Relaxed structures from a DFT study of interstitial H in amorphous InGaZnO4 (cooled at 270 K/ps)

They can include metastable forms and reference structures, such as a clean host or a free molecule. Learned potentials proposed many of the starting structures, and made any amorphous part.

A periodic cell (Ga24HIn24O96Zn24, charge +1), relaxed in HSE06:
169
Lattice="13.0612 0 0 0 13.0612 0 0 0 13.0612" pbc="T T T"
In 2.186 12.235 0.03
O 10.654 12.888 0.013
O 2.183 4.307 0.217
Ga 1.305 2.615 0.251
O 9.528 6.016 0.355
O 12.551 1.905 0.542
O 10.675 10.099 0.532
Ga 6.534 3.941 0.551
In 7.575 7.026 0.553
Ga 11.783 11.511 0.621
O 3.484 10.803 0.665
O 8.47 8.891 0.873
In 11.463 6.124 1.087
O 5.697 8.455 1.161
O 7.763 12.078 1.273
O 5.142 4.081 1.726
In 6.895 10.185 1.721
O 7.873 3.826 1.826
O 11.83 7.965 1.83
In 5.68 0.039 1.947
Ga 11.651 1.137 1.981
O 1.695 2.715 2.135
O 2.116 12.704 2.057
In 3.167 4.441 2.201
O 11.432 4.434 2.214
O 12.084 12.378 2.239
In 10.017 9.105 2.288
O 9.901 1.533 2.511
Zn 9.645 3.628 2.518
Zn 8.625 0.006 2.644
O 4.338 1.455 2.628
O 6.901 6.665 2.581
O 3.368 8.406 2.631
O 5.339 11.198 2.649
O 1.069 10.172 2.705
In 3.331 10.491 2.719
Ga 2.568 1.255 2.811
O 1.434 5.454 2.816
Ga 5.107 7.609 2.771
Zn 6.604 4.795 2.993
Ga 12.913 8.87 3.009
In 0.121 3.875 3.183
O 8.234 10.009 3.356
O 6.957 0.688 3.48
O 12.379 1.879 3.526
O 4.22 6.099 3.461
In 0.782 12.036 3.517
O 11.431 9.747 3.828
In 2.291 7.065 3.928
O 9.541 7.718 3.874
Zn 7.684 7.957 3.913
Zn 4.889 2.545 4.166
O 5.86 8.567 4.186
O 0.408 7.772 4.317
O 1.723 0.834 4.412
O 3.285 3.647 4.376
O 9.433 12.522 4.384
O 9.673 3.614 4.627
O 2.886 11.378 4.611
Zn 11.053 11.521 4.6
In 9.798 1.493 4.74
O 6.197 4.023 4.711
Ga 10.431 8.638 5.171
In 8.111 10.879 5.244
O 12.651 12.51 5.173
Ga 6.576 0.609 5.279
Ga 0.022 1.52 5.271
O 0.087 3.607 5.298
In 4.6 5.285 5.41
O 4.825 1.114 5.528
Zn 7.939 3.734 5.594
O 2.493 5.905 5.782
O 2.725 8.502 5.762
O 7.989 1.698 5.911
Zn 11.21 3.846 5.908
O 9.999 10.298 5.918
In 3.017 0.201 6.021
Ga 5.673 8.638 6.008
In 2.065 3.824 6.127
Zn 12.984 8.079 6.115
Ga 3.032 10.245 6.072
O 11.33 1.727 6.176
O 11.186 7.439 6.24
O 6.831 12.114 6.212
O 7.481 9.063 6.338
O 5.419 6.897 6.515
O 1.494 1.654 6.739
O 4.753 10.084 6.708
Zn 0.055 11.714 6.883
O 4.115 4.111 7.136
Ga 2.504 7.227 7.083
O 1.99 11.5 7.056
O 12.45 9.877 7.167
O 7.739 4.452 7.362
O 10.718 4.644 7.594
O 0.799 7.435 7.699
Zn 5.621 11.548 7.667
Zn 10.666 10.771 7.758
Zn 7.953 1.372 7.893
Zn 5.963 3.892 7.857
Zn 10.816 6.649 7.905
O 4.024 12.858 8.003
Ga 8.097 8.705 8.059
In 10.949 1.211 8.239
O 1.377 4.084 8.166
O 11.853 12.365 8.216
O 6.209 2.024 8.253
O 9.05 7.205 8.441
O 9.172 13.031 8.382
O 3.494 6.774 8.548
Zn 5.506 6.775 8.471
Ga 1.248 2.133 8.565
Ga 9.113 4.34 8.56
O 9.106 10.111 8.655
Ga 4.661 1.347 8.807
Zn 12.495 4.438 8.772
In 0.485 9.208 8.755
O 9.34 2.522 8.934
O 12.488 2.481 8.851
O 6.504 8.375 9.029
O 2.558 9.463 9.044
In 3.246 4.654 9.105
In 2.465 11.635 9.16
O 3.179 2.452 9.313
O 5.416 5.02 9.433
O 1.411 0.505 9.518
O 6.28 11.561 9.474
O 11.764 6.048 9.56
In 8.322 11.721 9.726
Zn 12.731 12.723 10.011
O 0.562 10.98 10.074
O 8.611 5.039 10.269
Zn 8.961 7.034 10.345
In 2.862 7.744 10.33
O 4.988 0.92 10.585
O 2.172 5.739 10.643
O 0.017 8.488 10.652
Zn 9.377 1.796 10.76
Ga 6.264 8.687 10.841
O 11.431 0.83 10.877
Zn 2.856 1.163 10.863
Zn 6.637 4.79 10.854
Ga 11.973 7.093 11.026
O 3.127 12.01 11.116
O 8.037 0.489 11.255
O 4.71 7.777 11.282
In 5.185 11.896 11.266
O 10.395 7.937 11.402
O 8.932 10.852 11.499
O 0.436 3.311 11.62
O 7.812 8.028 11.581
Ga 0.798 9.882 11.601
Ga 6.407 1.311 11.733
Ga 11.942 2.351 11.856
O 10.265 3.059 11.908
O 6.712 3.04 12.01
Ga 1.144 5.047 11.968
O 2.251 8.858 12.023
O 5.824 10.109 11.965
Zn 9.406 4.705 12.079
H 10.967 0.164 12.176
Ga 9.411 9.266 12.264
O 12.69 6.065 12.416
O 2.241 1.195 12.642
O 6.694 5.5 12.636
Zn 8.759 12.32 12.731
O 0.324 11.21 12.798
O 5.645 0.152 12.939
In 4.153 9.052 12.917

A periodic cell (Ga24HIn24O96Zn24, charge +1), relaxed in r2SCAN:
169
Lattice="13.0612 0 0 0 13.0612 0 0 0 13.0612" pbc="T T T"
In 2.159 12.23 0.028
O 2.163 4.298 0.102
Ga 1.276 2.592 0.199
O 9.518 6.009 0.31
O 10.671 13.05 0.325
O 12.574 1.851 0.541
Ga 6.532 3.908 0.522
In 7.567 7 0.527
O 10.69 10.098 0.542
O 3.518 10.816 0.627
Ga 11.731 11.568 0.638
O 8.493 8.859 0.879
In 11.441 6.124 1.095
O 5.738 8.401 1.128
O 7.723 12.114 1.233
In 6.909 10.183 1.634
O 5.159 4.04 1.725
O 7.886 3.822 1.781
O 11.82 7.972 1.823
In 5.675 0.004 1.938
Ga 11.507 1.01 1.873
O 1.704 2.698 2.082
In 3.167 4.399 2.135
O 2.13 12.664 2.064
O 11.4 4.407 2.175
In 10.026 9.115 2.331
O 12.071 12.269 2.367
O 9.816 1.554 2.54
Zn 9.638 3.602 2.503
O 3.395 8.378 2.517
Zn 8.591 0.008 2.626
O 4.329 1.432 2.604
O 6.944 6.65 2.596
Ga 5.146 7.584 2.745
O 1.114 10.111 2.731
In 3.342 10.482 2.7
O 5.358 11.15 2.656
Ga 2.557 1.239 2.786
O 1.428 5.395 2.755
Zn 6.656 4.778 2.974
Ga 12.924 8.836 3.021
In 0.084 3.796 3.115
O 8.225 10.017 3.319
O 4.234 6.085 3.417
O 6.928 0.697 3.486
O 12.295 1.819 3.465
In 0.805 11.997 3.546
In 2.301 7.019 3.846
Zn 7.706 7.97 3.928
O 11.477 9.729 3.885
O 9.561 7.77 3.974
Zn 4.941 2.521 4.101
O 5.862 8.549 4.176
O 3.331 3.631 4.318
O 0.391 7.629 4.253
O 1.705 0.862 4.398
Zn 11.073 11.564 4.45
O 9.412 12.508 4.362
O 9.691 3.634 4.618
O 2.873 11.384 4.594
In 9.82 1.495 4.723
O 6.242 3.995 4.684
Ga 13.03 1.493 5.212
In 8.11 10.878 5.213
O 12.639 12.538 5.176
Ga 6.571 0.607 5.288
O 0.078 3.567 5.254
Ga 10.508 8.672 5.275
In 4.638 5.254 5.356
O 4.829 1.146 5.534
Zn 7.984 3.733 5.587
O 2.533 5.891 5.748
O 2.622 8.516 5.743
O 8.002 1.686 5.913
Zn 11.217 3.849 5.921
In 3.012 0.225 6.009
In 2.086 3.79 6.038
Ga 5.659 8.655 5.995
O 10.01 10.347 5.965
Zn 0.033 7.969 6.075
Ga 2.97 10.258 6.073
O 11.321 1.715 6.204
O 6.826 12.108 6.231
O 11.259 7.395 6.273
O 7.457 9.074 6.349
O 5.308 6.926 6.514
O 1.555 1.718 6.741
O 4.705 10.081 6.693
Zn 13.046 11.62 6.822
O 12.685 9.736 6.937
Ga 2.648 7.218 7.046
O 1.957 11.554 7.024
O 4.183 4.074 7.093
O 7.748 4.449 7.353
O 10.687 4.58 7.605
Zn 10.289 11.151 7.742
Zn 5.6 11.52 7.664
Zn 6.008 3.821 7.792
O 0.9 7.271 7.751
Zn 7.957 1.263 7.856
Zn 10.744 6.552 7.875
O 4.012 12.844 7.99
O 1.476 4.154 8.123
Ga 8.064 8.703 8.077
O 11.834 12.299 8.176
In 10.927 1.155 8.283
O 6.244 1.97 8.273
O 9.162 12.87 8.326
H 12.178 3.399 8.404
O 9.006 7.186 8.438
Ga 1.302 2.194 8.548
Zn 5.561 6.732 8.456
Ga 9.123 4.258 8.558
O 3.54 6.747 8.579
O 12.495 2.53 8.708
In 0.408 9.193 8.709
O 9.016 10.104 8.743
Ga 4.678 1.307 8.802
Zn 0.465 5.65 8.844
O 9.288 2.42 8.929
O 6.453 8.361 9.029
O 2.507 9.446 8.962
In 3.382 4.609 9.064
In 2.422 11.65 9.112
O 3.192 2.448 9.303
O 5.488 4.977 9.409
O 1.339 0.562 9.505
O 11.84 6.206 9.502
O 6.185 11.521 9.494
In 8.213 11.7 9.842
O 0.532 10.983 10.035
Zn 12.683 12.678 10.021
O 8.662 4.996 10.27
Zn 8.922 7.019 10.344
In 2.819 7.783 10.297
O 1.887 5.743 10.441
O 4.945 0.888 10.583
O 11.368 0.885 10.617
O 0.018 8.506 10.64
Zn 2.83 1.139 10.846
Zn 9.359 1.734 10.788
Zn 6.709 4.739 10.837
Ga 6.211 8.639 10.853
Ga 11.92 7.157 11.049
O 3.047 11.996 11.085
O 8.002 0.439 11.241
O 4.647 7.723 11.295
In 5.101 11.843 11.313
O 10.344 7.975 11.387
O 0.36 3.231 11.579
O 7.771 7.998 11.574
Ga 0.768 9.918 11.593
O 8.943 10.905 11.6
Ga 6.373 1.267 11.726
Ga 11.877 2.189 11.884
Ga 1.022 4.979 11.902
O 6.726 2.997 11.983
O 10.217 2.962 11.976
O 2.22 8.878 12.013
O 5.803 10.061 11.995
Zn 9.45 4.645 12.095
Ga 9.424 9.299 12.304
O 12.626 6.058 12.387
O 2.271 1.19 12.637
O 6.646 5.475 12.61
O 0.281 11.241 12.789
Zn 8.935 12.433 12.798
O 5.563 0.14 12.931
In 4.108 8.983 12.973

A periodic cell (Ga24HIn24O96Zn24, charge +1), relaxed in HSE06:
169
Lattice="13.0612 0 0 0 13.0612 0 0 0 13.0612" pbc="T T T"
In 2.153 12.233 0.029
O 2.15 4.305 0.115
Ga 1.271 2.596 0.199
O 9.518 6 0.313
O 10.67 13.031 0.337
O 12.567 1.857 0.538
Ga 6.527 3.915 0.527
In 7.573 7.001 0.524
O 10.685 10.092 0.558
O 3.458 10.789 0.639
Ga 11.734 11.557 0.646
O 8.484 8.857 0.89
In 11.433 6.125 1.086
O 5.707 8.437 1.137
O 7.721 12.089 1.247
O 5.138 4.051 1.707
In 6.907 10.178 1.685
O 7.872 3.826 1.792
O 11.809 7.955 1.839
In 5.661 -0.001 1.933
Ga 11.508 1.005 1.867
O 1.708 2.703 2.079
In 3.161 4.401 2.138
O 2.111 12.679 2.054
O 11.405 4.427 2.184
In 10.022 9.098 2.332
O 12.074 12.268 2.368
Zn 9.635 3.602 2.511
Zn 8.585 0.009 2.629
O 4.324 1.424 2.603
O 9.825 1.549 2.554
O 6.925 6.66 2.572
O 3.38 8.376 2.584
O 5.329 11.153 2.629
Ga 5.13 7.595 2.75
O 1.095 10.116 2.734
In 3.325 10.464 2.702
Ga 2.551 1.241 2.783
O 1.435 5.385 2.773
Zn 6.62 4.787 2.963
Ga 12.917 8.834 3.023
In 0.084 3.799 3.109
O 8.231 10.008 3.336
O 12.316 1.823 3.437
O 4.236 6.083 3.423
O 6.914 0.679 3.474
In 0.811 11.999 3.535
In 2.295 7.005 3.859
Zn 7.704 7.945 3.918
O 11.462 9.722 3.876
O 9.559 7.767 3.974
Zn 4.921 2.514 4.116
O 5.872 8.544 4.177
O 3.325 3.636 4.327
O 0.405 7.649 4.261
O 1.708 0.856 4.398
Zn 11.08 11.568 4.425
O 9.414 12.507 4.366
O 9.682 3.618 4.625
O 2.868 11.375 4.588
In 9.802 1.489 4.726
O 6.229 4.007 4.681
Ga 13.025 1.49 5.178
O 0.084 3.552 5.242
In 8.129 10.866 5.221
O 12.652 12.531 5.163
Ga 6.568 0.585 5.273
Ga 10.504 8.671 5.267
In 4.63 5.256 5.355
O 4.827 1.116 5.523
Zn 7.966 3.726 5.583
O 2.53 5.891 5.753
O 2.609 8.522 5.773
O 7.989 1.671 5.902
Zn 11.213 3.839 5.921
In 3.01 0.226 6.011
In 2.081 3.793 6.034
Ga 5.666 8.656 5.991
O 10.016 10.342 5.966
Zn 0.037 7.992 6.087
Ga 2.978 10.26 6.069
O 11.318 1.702 6.18
O 6.833 12.091 6.208
O 11.265 7.417 6.276
O 7.459 9.072 6.356
O 5.301 6.929 6.504
O 1.594 1.73 6.734
O 4.71 10.079 6.684
Zn 0 11.625 6.819
O 12.699 9.748 6.973
O 1.977 11.559 7.029
O 4.187 4.088 7.087
Ga 2.645 7.215 7.051
O 7.75 4.43 7.356
O 10.685 4.584 7.603
Zn 10.297 11.148 7.746
Zn 5.606 11.524 7.653
Zn 6.007 3.811 7.804
O 0.907 7.28 7.764
Zn 7.965 1.27 7.852
Zn 10.747 6.556 7.871
O 4.015 12.845 7.999
O 1.486 4.154 8.122
Ga 8.066 8.706 8.081
O 11.839 12.313 8.168
In 10.935 1.154 8.264
O 6.24 1.959 8.268
O 9.171 12.877 8.343
H 12.199 3.383 8.401
Zn 5.555 6.729 8.443
O 9.016 7.202 8.445
Ga 1.328 2.191 8.534
Ga 9.127 4.254 8.555
O 3.535 6.741 8.58
O 12.516 2.508 8.668
In 0.437 9.198 8.722
O 9.008 10.115 8.738
Ga 4.683 1.301 8.812
O 9.309 2.418 8.916
Zn 0.479 5.662 8.857
In 3.386 4.608 9.049
O 6.46 8.348 9.032
O 2.518 9.448 8.994
In 2.431 11.653 9.117
O 3.207 2.456 9.302
O 5.478 4.975 9.41
O 1.363 0.567 9.495
O 11.847 6.219 9.508
O 6.209 11.568 9.482
In 8.227 11.702 9.845
O 0.556 10.995 10.036
Zn 12.701 12.695 10.003
O 8.653 4.994 10.262
Zn 8.922 7.023 10.349
In 2.836 7.772 10.301
O 1.892 5.747 10.45
O 4.954 0.902 10.593
O 11.389 0.902 10.616
O 13.042 8.545 10.64
Zn 2.837 1.142 10.849
Zn 9.389 1.716 10.775
Zn 6.696 4.732 10.843
Ga 6.205 8.619 10.849
Ga 11.919 7.172 11.049
O 3.063 12.002 11.086
O 8.013 0.444 11.25
O 4.647 7.707 11.303
In 5.112 11.862 11.282
O 10.336 7.966 11.409
O 0.352 3.253 11.594
O 7.762 7.997 11.582
Ga 0.78 9.923 11.588
O 8.944 10.897 11.595
Ga 6.387 1.265 11.736
Ga 11.878 2.205 11.886
Ga 1.023 4.994 11.912
O 5.756 10.061 11.932
O 6.703 2.995 11.999
O 10.218 2.964 11.97
O 2.22 8.865 11.996
Zn 9.436 4.64 12.085
Ga 9.423 9.299 12.316
O 12.628 6.078 12.391
O 2.247 1.185 12.63
O 6.665 5.475 12.614
O 0.283 11.237 12.788
Zn 8.929 12.413 12.808
O 5.584 0.122 12.928
In 4.114 9.011 12.939

A periodic cell (Ga24HIn24O96Zn24, charge +1), relaxed in r2SCAN:
169
Lattice="13.0612 0 0 0 13.0612 0 0 0 13.0612" pbc="T T T"
In 2.193 12.214 0.031
Ga 1.315 2.612 0.245
O 2.197 4.296 0.198
O 10.718 13.01 0.175
O 9.539 6.049 0.351
Ga 6.558 3.941 0.519
In 7.571 7.04 0.546
O 10.693 10.107 0.507
O 12.546 2.01 0.562
O 3.547 10.812 0.649
Ga 11.773 11.542 0.632
O 8.486 8.904 0.847
In 11.479 6.139 1.111
O 5.729 8.413 1.143
O 7.753 12.12 1.221
In 6.901 10.204 1.629
O 5.161 4.088 1.694
O 7.881 3.827 1.806
O 11.85 8 1.803
Ga 11.56 1.068 1.876
In 5.69 0.041 1.955
O 1.712 2.694 2.128
O 2.168 12.673 2.07
In 3.173 4.426 2.195
O 11.402 4.437 2.216
In 10.024 9.134 2.279
O 12.108 12.34 2.293
O 9.844 1.55 2.489
Zn 9.639 3.632 2.501
O 4.355 1.473 2.633
O 6.916 6.651 2.592
O 3.381 8.392 2.564
Zn 8.62 13.052 2.624
O 1.113 10.156 2.719
In 3.357 10.494 2.717
O 5.372 11.186 2.665
Ga 2.586 1.242 2.812
O 1.411 5.43 2.791
Ga 5.121 7.589 2.761
Zn 6.616 4.782 2.986
Ga 12.926 8.88 3.006
In 0.097 3.814 3.138
O 8.224 10.025 3.316
O 4.215 6.086 3.449
O 6.967 0.688 3.495
O 12.311 1.829 3.487
In 0.796 12.03 3.533
O 11.449 9.754 3.838
In 2.281 7.052 3.897
O 9.543 7.731 3.862
Zn 7.685 7.985 3.902
Zn 4.902 2.542 4.173
O 5.85 8.565 4.179
O 0.391 7.746 4.305
O 1.715 0.845 4.406
O 3.289 3.637 4.37
O 9.433 12.519 4.362
O 9.669 3.642 4.612
O 2.9 11.389 4.621
Zn 11.062 11.536 4.575
In 9.803 1.506 4.698
O 6.199 4.011 4.702
Ga 13.049 1.5 5.239
Ga 10.428 8.646 5.175
In 8.098 10.893 5.216
O 12.647 12.519 5.198
Ga 6.574 0.619 5.293
O 0.069 3.579 5.271
In 4.591 5.275 5.408
O 4.823 1.132 5.55
Zn 7.945 3.744 5.579
O 2.733 8.492 5.731
O 2.477 5.89 5.772
O 7.995 1.713 5.91
Zn 11.209 3.86 5.88
O 9.991 10.309 5.915
In 3.008 0.199 6.028
Ga 5.669 8.631 6.004
In 2.041 3.8 6.117
Zn 12.976 8.078 6.096
Ga 3.03 10.238 6.075
O 11.313 1.736 6.175
O 11.179 7.426 6.235
O 6.832 12.124 6.238
O 7.481 9.064 6.32
O 5.418 6.888 6.516
O 4.754 10.079 6.718
O 1.465 1.639 6.751
Zn 0.04 11.716 6.899
O 4.098 4.084 7.138
Ga 2.496 7.223 7.065
O 1.972 11.488 7.057
O 12.429 9.875 7.152
O 7.724 4.483 7.337
O 10.729 4.633 7.582
O 0.782 7.419 7.68
Zn 5.631 11.532 7.682
Zn 5.958 3.904 7.836
Zn 10.646 10.769 7.753
Zn 7.928 1.356 7.875
Zn 10.846 6.648 7.908
Ga 8.1 8.702 8.042
O 4.035 12.845 8
In 10.904 1.205 8.209
O 1.324 4.058 8.171
O 11.84 12.359 8.247
O 6.21 2.042 8.264
O 9.151 13.019 8.346
O 9.059 7.193 8.417
Ga 9.106 4.368 8.528
O 3.489 6.762 8.53
Zn 5.503 6.777 8.473
Ga 1.217 2.115 8.579
In 0.472 9.197 8.744
O 9.103 10.103 8.675
Ga 4.654 1.351 8.795
Zn 12.462 4.396 8.792
O 12.442 2.426 8.947
O 9.299 2.537 8.926
O 6.502 8.377 9.013
O 2.569 9.443 8.996
In 3.225 4.643 9.098
In 2.492 11.608 9.151
O 3.164 2.442 9.315
O 5.415 5.02 9.422
O 1.418 0.479 9.512
O 6.27 11.508 9.499
O 11.745 6.019 9.566
In 8.321 11.734 9.748
Zn 12.771 12.681 10.002
O 0.571 10.944 10.077
O 8.619 5.049 10.253
Zn 8.97 7.054 10.323
In 2.853 7.749 10.315
O 4.98 0.907 10.574
O 2.168 5.743 10.633
O 0.062 8.437 10.65
Zn 9.154 1.985 10.782
Zn 6.654 4.814 10.819
Ga 6.277 8.715 10.829
Zn 2.856 1.148 10.86
O 11.551 0.744 11.032
Ga 11.974 7.075 11.027
O 3.123 11.992 11.116
O 8.035 0.506 11.256
O 4.72 7.798 11.257
In 5.181 11.873 11.306
O 10.41 7.96 11.368
O 9.003 10.919 11.521
O 0.463 3.308 11.563
O 7.833 8.051 11.555
Ga 0.784 9.859 11.621
Ga 6.38 1.308 11.737
O 10.272 3.1 11.84
H 11.181 0.293 11.902
Ga 11.953 2.408 11.869
O 6.799 3.031 11.97
Ga 1.146 5.043 11.957
O 2.254 8.852 12.036
O 5.885 10.106 12.032
Zn 9.438 4.77 12.062
Ga 9.433 9.293 12.246
O 12.682 6.04 12.416
O 2.23 1.18 12.634
O 6.714 5.502 12.601
O 0.322 11.2 12.809
Zn 8.903 12.407 12.761
O 5.582 0.184 12.948
In 4.151 9.013 12.942

A periodic cell (Ga24HIn24O96Zn24, charge +1), relaxed in HSE06:
169
Lattice="13.0612 0 0 0 13.0612 0 0 0 13.0612" pbc="T T T"
In 2.187 12.219 0.027
Ga 1.315 2.617 0.247
O 2.184 4.305 0.208
O 10.724 12.997 0.171
O 9.542 6.044 0.355
Ga 6.549 3.949 0.531
In 7.578 7.045 0.547
O 10.689 10.103 0.519
O 12.546 2.012 0.579
Ga 11.775 11.536 0.63
O 3.487 10.786 0.654
O 8.48 8.904 0.859
In 11.475 6.14 1.1
O 5.709 8.449 1.15
O 7.758 12.096 1.233
O 5.141 4.104 1.685
In 6.905 10.2 1.685
O 7.871 3.834 1.816
O 11.846 7.985 1.818
In 5.681 0.036 1.947
Ga 11.569 1.064 1.887
O 1.721 2.702 2.127
O 2.154 12.686 2.057
In 3.168 4.433 2.199
O 11.414 4.453 2.219
In 10.027 9.119 2.278
O 12.112 12.338 2.288
O 9.858 1.546 2.506
Zn 9.64 3.636 2.512
O 4.355 1.467 2.627
O 6.902 6.665 2.572
O 3.372 8.395 2.617
O 5.345 11.19 2.633
Zn 8.617 13.053 2.629
O 1.098 10.165 2.73
In 3.339 10.484 2.715
Ga 2.587 1.244 2.804
O 1.421 5.424 2.81
Ga 5.111 7.605 2.765
Zn 6.589 4.794 2.979
Ga 12.923 8.878 3.009
In 0.102 3.818 3.134
O 8.235 10.02 3.337
O 6.955 0.67 3.483
O 12.339 1.834 3.477
O 4.218 6.092 3.454
In 0.8 12.039 3.519
O 11.44 9.747 3.828
In 2.281 7.047 3.909
O 9.545 7.729 3.86
Zn 7.688 7.966 3.896
Zn 4.886 2.538 4.182
O 5.862 8.563 4.18
O 0.405 7.762 4.309
O 1.726 0.835 4.4
O 3.286 3.644 4.377
O 9.437 12.52 4.37
O 9.663 3.627 4.619
O 2.906 11.383 4.616
Zn 11.068 11.536 4.564
In 9.791 1.501 4.704
O 6.188 4.023 4.701
Ga 13.059 1.501 5.223
Ga 10.433 8.643 5.164
In 8.121 10.882 5.23
O 12.661 12.512 5.187
Ga 6.573 0.6 5.278
O 0.075 3.577 5.262
In 4.585 5.279 5.405
O 4.822 1.105 5.535
Zn 7.931 3.736 5.58
O 2.477 5.894 5.775
O 2.724 8.497 5.752
O 7.986 1.7 5.899
Zn 11.208 3.854 5.877
O 10.005 10.303 5.912
In 3.008 0.194 6.021
Ga 5.678 8.633 6.001
In 2.041 3.809 6.111
Zn 12.985 8.075 6.106
Ga 3.039 10.239 6.069
O 11.312 1.728 6.155
O 11.184 7.442 6.235
O 6.842 12.11 6.216
O 7.486 9.062 6.328
O 5.41 6.892 6.507
O 1.479 1.644 6.732
O 4.759 10.076 6.711
Zn 0.05 11.713 6.894
O 4.095 4.101 7.132
Ga 2.501 7.222 7.07
O 1.988 11.488 7.056
O 12.447 9.877 7.18
O 7.725 4.464 7.345
O 10.726 4.634 7.582
O 0.795 7.429 7.69
Zn 5.634 11.539 7.668
Zn 5.951 3.893 7.846
Zn 10.665 10.747 7.758
Zn 7.933 1.367 7.873
Zn 10.834 6.646 7.901
Ga 8.099 8.706 8.049
O 4.031 12.847 8.002
In 10.912 1.204 8.184
O 1.336 4.052 8.162
O 11.841 12.368 8.237
O 6.2 2.029 8.252
O 9.06 7.206 8.426
O 9.158 13.041 8.384
Ga 9.106 4.364 8.532
O 3.484 6.758 8.536
Zn 5.496 6.771 8.46
Ga 1.225 2.112 8.556
O 9.098 10.114 8.664
Ga 4.654 1.344 8.803
Zn 12.464 4.395 8.789
In 0.496 9.196 8.754
O 12.45 2.418 8.91
O 9.32 2.539 8.919
O 6.505 8.367 9.017
O 2.575 9.444 9.029
In 3.225 4.64 9.091
In 2.491 11.611 9.152
O 3.171 2.446 9.309
O 5.406 5.016 9.423
O 1.427 0.486 9.496
O 6.291 11.562 9.481
O 11.753 6.027 9.565
In 8.331 11.732 9.748
Zn 12.776 12.695 9.985
O 0.586 10.955 10.074
O 8.612 5.047 10.251
Zn 8.966 7.053 10.331
In 2.869 7.733 10.322
O 4.984 0.92 10.582
O 2.174 5.733 10.633
O 0.027 8.47 10.649
Zn 9.197 1.952 10.764
Zn 6.635 4.803 10.831
Ga 6.266 8.688 10.828
Zn 2.852 1.151 10.856
O 11.564 0.755 11.045
Ga 11.971 7.086 11.022
O 3.131 12.004 11.11
O 8.038 0.516 11.273
O 4.719 7.768 11.272
In 5.186 11.892 11.271
O 10.401 7.954 11.384
O 9 10.912 11.516
O 0.444 3.323 11.588
O 7.824 8.054 11.565
Ga 0.796 9.864 11.613
Ga 6.386 1.306 11.749
O 10.266 3.095 11.849
H 11.197 0.297 11.901
Ga 11.945 2.413 11.902
O 6.748 3.035 11.991
Ga 1.146 5.051 11.962
O 2.256 8.841 12.019
O 5.828 10.104 11.96
Zn 9.408 4.755 12.069
Ga 9.43 9.293 12.255
O 12.687 6.061 12.416
O 2.211 1.18 12.627
O 6.744 5.501 12.61
O 0.325 11.196 12.805
Zn 8.902 12.394 12.767
O 5.6 0.161 12.943
In 4.157 9.037 12.914
